Relaxed structures: Pnma LaFeO3(100) on Fd-3m Ge(110)

1 cell of LaFeO3(100) on 2 of Ge(110), with [001] along [001]; the film is strained by +2.3% and +2.3% in the plane and −1.7% along its normal. The learned potential PET-MAD placed the film on the substrate, for up to three pairs of terminations. DFT then relaxed up to 6 Å on each side of the interface, with the rest of the substrate held and the rest of the film rigid, and the same atoms of each slab alone.

The interface (14 Fe, 44 Ge, 4 H, 14 La and 42 O atoms), relaxed in r2SCAN+rVV10:
118
Lattice="0 5.658 0 -8.0016 0 0 0 0 56" pbc="T T F"
H -7.991 1.942 7.422
H -3.99 1.942 7.422
H -6 5.136 7.418
H -1.999 5.136 7.418
Ge -7.998 2.852 8.664
Ge -3.997 2.852 8.664
Ge -5.997 4.229 8.664
Ge -1.997 4.229 8.664
Ge -5.998 0.001 10.635
Ge -1.997 0.001 10.635
Ge -7.998 1.418 10.635
Ge -3.997 1.418 10.635
Ge -8 2.829 12.638
Ge -3.999 2.829 12.638
Ge -5.999 4.246 12.637
Ge -1.998 4.246 12.637
Ge -6.001 0 14.638
Ge -2 0 14.638
Ge -4.001 1.415 14.638
Ge 0 1.415 14.638
Ge -4.001 2.829 16.639
Ge 0 2.829 16.639
Ge -6.001 4.244 16.639
Ge -2 4.244 16.639
Ge -6.001 0 18.639
Ge -2 0 18.639
Ge -4.001 1.415 18.639
Ge 0 1.415 18.639
Ge -4.001 2.829 20.639
Ge 0 2.829 20.639
Ge -6.001 4.244 20.639
Ge -2 4.244 20.639
Ge -6.001 0 22.64
Ge -2 0 22.64
Ge -4.001 1.415 22.64
Ge 0 1.415 22.64
Ge -4.003 2.82 24.646
Ge -0.002 2.842 24.627
Ge -5.995 4.25 24.658
Ge -2.011 4.25 24.658
Ge -6.003 0.035 26.642
Ge -2.004 0.035 26.643
Ge -0.003 1.446 26.637
Ge -4.003 1.468 26.704
Ge -6.049 4.136 28.563
Ge -1.96 4.136 28.564
Ge -0.003 2.612 28.773
Ge -4.004 2.718 28.829
O -6.127 5.106 30.196
O -1.893 5.106 30.197
La -4.012 0.581 31.268
La -0.013 0.77 31.431
Fe -6.074 3.629 31.509
Fe -1.956 3.63 31.512
O -0.013 3.321 31.713
O -4.013 3.906 31.723
O -2.194 1.839 32.25
O -5.829 1.841 32.252
O -6.231 4.865 32.979
O -1.799 4.866 32.979
Fe -6.036 0.886 34.045
Fe -1.991 0.89 34.047
O -0.009 1.238 33.998
O -4.014 0.554 34.128
La -4.02 3.776 34.081
La -0.015 3.729 34.244
O -5.751 2.486 35.19
O -2.283 2.502 35.178
O -6.298 5.306 35.625
O -1.708 5.337 35.616
La -4.02 0.919 36.665
O -0.045 3.329 36.722
Fe -6.014 3.721 36.795
Fe -2.012 3.72 36.795
La -0.005 0.865 36.925
O -3.982 4.107 36.866
O -5.729 2.131 37.962
O -2.312 2.102 37.969
O -6.317 4.93 38.342
O -1.728 4.962 38.349
O -7.983 1.278 39.446
La -4.005 3.691 39.39
Fe -6.013 0.891 39.517
Fe -2.013 0.891 39.518
O -4.046 0.5 39.587
La -0.02 3.751 39.648
O -5.707 2.508 40.696
O -2.298 2.475 40.688
O -6.298 5.306 41.072
O -1.708 5.337 41.063
La -4.02 0.919 42.112
O -0.045 3.329 42.169
Fe -6.014 3.721 42.242
Fe -2.012 3.72 42.242
O -3.982 4.107 42.313
La -0.005 0.865 42.372
O -5.729 2.131 43.409
O -2.312 2.102 43.416
O -6.305 4.975 43.774
O -1.709 4.97 43.783
La -4.006 3.719 44.786
O -4.021 0.49 44.986
Fe -5.993 0.881 44.969
Fe -2.035 0.875 44.964
O -0.005 1.24 44.984
La -0.012 3.801 45.105
O -5.705 2.508 45.987
O -2.313 2.504 45.987
O -6.268 5.303 46.625
O -1.76 5.309 46.613
O -0.024 3.451 47.488
La -4.012 0.966 47.587
Fe -5.903 3.577 47.553
Fe -2.113 3.572 47.553
O -4.008 4.154 47.655
La -0.015 1.123 47.77
O -5.908 2.012 48.597
O -2.123 2.001 48.601

The strained slab of Pnma LaFeO3(100) alone (14 Fe, 14 La and 42 O atoms), relaxed in r2SCAN+rVV10:
70
Lattice="0 5.658 0 -8.0016 0 0 0 0 32" pbc="T T F"
O -6.126 5.471 6.918
O -1.905 5.468 6.915
La -4.013 0.68 7.752
O -0.014 3.299 7.809
La -0.016 0.854 7.93
Fe -6.115 3.865 7.907
Fe -1.916 3.862 7.906
O -4.018 3.977 8.004
O -5.758 2.082 8.891
O -2.269 2.081 8.886
O -6.327 4.891 9.501
O -1.708 4.891 9.499
La -4.019 3.638 10.402
O -4.016 0.48 10.537
Fe -6.024 0.898 10.528
Fe -2.005 0.9 10.533
O -0.011 1.288 10.506
La -0.019 3.705 10.729
O -5.705 2.453 11.728
O -2.332 2.464 11.714
O -6.297 5.295 12.107
O -1.708 5.326 12.098
La -4.019 0.909 13.147
O -0.044 3.319 13.204
Fe -6.013 3.711 13.277
Fe -2.011 3.709 13.277
O -3.981 4.097 13.348
La -0.005 0.855 13.407
O -5.728 2.121 14.444
O -2.311 2.091 14.451
O -6.316 4.92 14.823
O -1.728 4.952 14.831
O -7.982 1.268 15.928
La -4.005 3.681 15.872
Fe -6.012 0.881 15.999
Fe -2.012 0.88 16
O -4.045 0.49 16.069
La -0.019 3.74 16.13
O -5.707 2.497 17.178
O -2.298 2.464 17.17
O -1.708 5.326 17.545
O -6.297 5.295 17.554
La -4.019 0.909 18.594
O -0.044 3.319 18.651
Fe -6.013 3.711 18.724
Fe -2.011 3.709 18.724
O -3.981 4.097 18.795
La -0.005 0.855 18.854
O -5.728 2.121 19.891
O -2.311 2.091 19.898
O -6.304 4.965 20.256
O -1.709 4.959 20.265
La -4.006 3.708 21.268
Fe -2.034 0.865 21.446
O -4.02 0.48 21.468
Fe -5.993 0.87 21.451
O -0.005 1.229 21.466
La -0.011 3.79 21.587
O -5.704 2.497 22.469
O -2.312 2.493 22.469
O -6.267 5.292 23.107
O -1.759 5.298 23.095
O -0.023 3.44 23.97
Fe -5.903 3.567 24.034
Fe -2.112 3.562 24.035
La -4.011 0.955 24.069
O -4.008 4.143 24.137
La -0.015 1.113 24.252
O -5.907 2.002 25.079
O -2.122 1.991 25.083

The interface (14 Fe, 44 Ge, 4 H, 14 La and 42 O atoms), relaxed in r2SCAN+rVV10:
118
Lattice="0 5.658 0 -8.0016 0 0 0 0 56" pbc="T T F"
H -7.991 1.942 7.433
H -3.99 1.942 7.433
H -6 5.136 7.429
H -1.999 5.136 7.429
Ge -7.998 2.852 8.675
Ge -3.997 2.852 8.675
Ge -5.997 4.229 8.675
Ge -1.997 4.229 8.675
Ge -5.998 0.001 10.646
Ge -1.997 0.001 10.646
Ge -7.998 1.418 10.646
Ge -3.997 1.418 10.646
Ge -8 2.829 12.649
Ge -3.999 2.829 12.649
Ge -5.999 4.246 12.648
Ge -1.998 4.246 12.648
Ge -6.001 0 14.649
Ge -2 0 14.649
Ge -4.001 1.415 14.649
Ge 0 1.415 14.649
Ge -4.001 2.829 16.65
Ge 0 2.829 16.65
Ge -6.001 4.244 16.65
Ge -2 4.244 16.65
Ge -6.001 0 18.65
Ge -2 0 18.65
Ge -4.001 1.415 18.65
Ge 0 1.415 18.65
Ge -4.001 2.829 20.651
Ge 0 2.829 20.651
Ge -6.001 4.244 20.651
Ge -2 4.244 20.651
Ge -6.001 0 22.651
Ge -2 0 22.651
Ge -4.001 1.415 22.651
Ge 0 1.415 22.651
Ge -4.033 2.859 24.643
Ge -0.026 2.873 24.637
Ge -6.024 4.278 24.651
Ge -2.037 4.278 24.671
Ge -6.032 0.083 26.623
Ge -2.074 0.102 26.64
Ge -0.05 1.458 26.628
Ge -4.049 1.538 26.691
Ge -0.257 3.024 28.515
Ge -5.989 4.253 28.565
Ge -2.139 4.521 28.735
Ge -4 2.837 28.787
O -5.68 5.382 30.023
O -0.813 2.125 30.076
La -2.955 1.105 31.224
Fe -1.074 3.913 31.278
La -7.032 1.207 31.391
Fe -5.154 4.04 31.364
O -3.218 4.442 31.543
O -7.141 3.636 31.607
O -4.855 2.286 32.261
O -0.873 5.527 32.496
O -1.586 2.586 32.585
O -5.429 5.27 32.87
O -7.151 1.649 33.933
La -3.17 4.064 33.906
Fe -5.139 1.236 33.969
Fe -1.133 1.29 33.986
O -3.144 0.841 34.072
La -7.186 4.106 34.074
O -4.887 2.853 35.103
O -1.457 2.838 35.184
O -0.853 0.028 35.509
O -5.442 5.655 35.518
La -3.164 1.269 36.558
O -7.191 3.679 36.615
Fe -5.158 4.071 36.688
Fe -1.156 4.069 36.688
La -7.151 1.215 36.818
O -3.126 4.457 36.758
O -4.873 2.481 37.855
O -1.456 2.451 37.862
O -5.461 5.28 38.234
O -0.873 5.312 38.242
O -7.127 1.628 39.339
La -3.149 4.041 39.283
Fe -5.157 1.241 39.41
Fe -1.157 1.24 39.411
O -3.19 0.85 39.48
La -7.165 4.1 39.541
O -1.443 2.825 40.581
O -4.852 2.857 40.589
O -0.853 0.028 40.956
O -5.442 5.655 40.965
La -3.164 1.269 42.005
O -7.191 3.679 42.062
Fe -5.158 4.071 42.135
Fe -1.156 4.069 42.135
O -3.126 4.457 42.206
La -7.151 1.215 42.265
O -4.873 2.481 43.302
O -1.456 2.451 43.309
O -0.818 5.354 43.554
O -5.524 5.308 43.703
Fe -1.214 1.179 44.818
Fe -5.153 1.279 44.773
La -3.032 4.002 44.786
O -3.283 0.756 44.88
O -7.118 1.577 44.919
La -7.179 4.116 45.02
O -4.895 2.855 45.921
O -0.956 5.371 46.031
O -1.553 2.495 46.121
O -5.468 5.534 46.815
La -3.225 1.285 47.478
Fe -4.963 3.9 47.55
La -7.256 1.439 47.619
O -3.073 4.317 47.581
O -7.575 3.72 47.68
Fe -1.208 4.562 47.707
O -5.104 2.381 48.545
O -1.195 0.557 48.6

The strained slab of Pnma LaFeO3(100) alone (14 Fe, 14 La and 42 O atoms), relaxed in r2SCAN+rVV10:
70
Lattice="0 5.658 0 -8.0016 0 0 0 0 32" pbc="T T F"
O -5.26 0.315 6.933
O -1.232 2.219 6.859
Fe -1.182 3.85 7.823
La -3.124 1.216 7.865
La -7.131 1.377 7.909
O -7.168 3.858 7.896
Fe -5.242 4.367 7.898
O -3.091 4.455 7.907
O -4.906 2.564 8.852
O -0.87 0.003 9.1
O -1.44 2.848 9.377
O -5.459 5.344 9.523
O -3.187 0.941 10.534
O -7.165 1.774 10.506
La -3.228 4.134 10.467
Fe -5.21 1.356 10.56
Fe -1.164 1.357 10.574
La -7.293 4.208 10.621
O -4.875 2.913 11.722
O -1.559 2.877 11.851
O -5.486 0.095 12.106
O -0.896 0.126 12.098
La -3.208 1.367 13.147
O -7.235 3.777 13.204
Fe -5.201 4.169 13.277
Fe -1.2 4.167 13.277
O -3.17 4.555 13.347
La -7.195 1.313 13.406
O -4.917 2.579 14.444
O -1.5 2.549 14.451
O -5.505 5.378 14.823
O -0.916 5.41 14.83
O -7.171 1.726 15.927
La -3.193 4.139 15.872
Fe -5.2 1.339 15.999
Fe -1.201 1.339 15.999
O -3.234 0.948 16.068
La -7.209 4.198 16.13
O -1.486 2.923 17.169
O -4.895 2.955 17.178
O -0.896 0.126 17.545
O -5.486 0.095 17.553
La -3.208 1.367 18.594
O -7.235 3.777 18.651
Fe -5.201 4.169 18.724
Fe -1.2 4.167 18.724
O -3.17 4.555 18.794
La -7.195 1.313 18.853
O -1.5 2.549 19.898
O -4.917 2.579 19.89
O -0.862 5.452 20.142
O -5.568 5.406 20.292
Fe -1.258 1.278 21.407
Fe -5.196 1.377 21.361
La -3.075 4.1 21.374
O -3.327 0.854 21.469
O -7.162 1.675 21.508
La -7.223 4.214 21.608
O -4.938 2.953 22.51
O -1 5.469 22.619
O -1.597 2.593 22.709
O -5.512 5.632 23.403
La -3.269 1.383 24.067
Fe -5.007 3.998 24.138
La -7.3 1.537 24.208
O -3.117 4.415 24.17
O -7.619 3.818 24.269
Fe -1.252 4.66 24.296
O -5.147 2.479 25.133
O -1.239 0.655 25.189
